Relaxed crystal structures

Ba4Pt5Si3 (R3), relaxed in PBE:
{"group": "R3", "cell": {"a": 9.753, "c": 11.3}, "sites": [["Ba", "3a", 0, 0, 0.1365], ["Ba", "9b", 0.0797, 0.653, 0.3093], ["Pt", "3a", 0, 0, 0.4219], ["Pt", "9b", 0.2485, 0.9588, 0.8785], ["Pt", "3a", 0, 0, 0.8496], ["Si", "9b", 0.5923, 0.706, 0.0663]]}

La3Pt2Si (Cmcm), relaxed in r2SCAN:
{"group": "Cmcm", "cell": {"a": 4.184, "b": 11.29, "c": 13.136}, "sites": [["La", "4c", 0, 0.1399, 0.25], ["La", "8f", 0, 0.137, 0.5785], ["Si", "4c", 0, 0.4322, 0.25], ["Pt", "8f", 0, 0.4153, 0.5904]]}

La4Pt3Si (Pmn21), relaxed in r2SCAN:
{"group": "Pmn2_1", "cell": {"a": 9.005, "b": 5.872, "c": 7.751}, "sites": [["La", "2a", 0, 0.8825, 0.2027], ["La", "2a", 0, 0.1102, 0.68], ["La", "4b", 0.2457, 0.6182, 0.8235], ["Si", "2a", 0, 0.3708, 0.0445], ["Pt", "2a", 0, 0.594, 0.547], ["Pt", "4b", 0.2352, 0.1085, 0.9644]]}

Y4Pt3Si (Pmn21), relaxed in r2SCAN:
{"group": "Pmn2_1", "cell": {"a": 8.746, "b": 5.598, "c": 7.276}, "sites": [["Y", "2a", 0, 0.8838, 0.2], ["Y", "2a", 0, 0.1098, 0.6774], ["Y", "4b", 0.2443, 0.6198, 0.8256], ["Si", "2a", 0, 0.3808, 0.0486], ["Pt", "2a", 0, 0.5969, 0.5447], ["Pt", "4b", 0.237, 0.112, 0.9674]]}

Lu4Pt3Si (Pmn21), relaxed in r2SCAN:
{"group": "Pmn2_1", "cell": {"a": 8.652, "b": 5.474, "c": 7.023}, "sites": [["Lu", "2a", 0, 0.8837, 0.2], ["Lu", "2a", 0, 0.1065, 0.6758], ["Lu", "4b", 0.243, 0.6197, 0.8268], ["Si", "2a", 0, 0.3842, 0.0515], ["Pt", "2a", 0, 0.5913, 0.5439], ["Pt", "4b", 0.237, 0.1097, 0.9675]]}

YPt2Si (Pnma), relaxed in PBE:
{"group": "Pnma", "cell": {"a": 7.348, "b": 6.982, "c": 5.52}, "sites": [["Y", "4c", 0.0263, 0.25, 0.1346], ["Pt", "8d", 0.1804, 0.0511, 0.5922], ["Si", "4c", 0.379, 0.25, 0.865]]}

Y4Pt3Si (Pmc21), relaxed in r2SCAN:
{"group": "Pmc2_1", "cell": {"a": 8.657, "b": 5.605, "c": 7.342}, "sites": [["Y", "2a", 0, 0.8824, 0.1861], ["Y", "2b", 0.5, 0.8884, 0.19], ["Y", "4c", 0.249, 0.6179, 0.8262], ["Si", "2a", 0, 0.3786, 0.0424], ["Pt", "2b", 0.5, 0.4031, 0.0528], ["Pt", "4c", 0.2408, 0.1112, 0.9685]]}
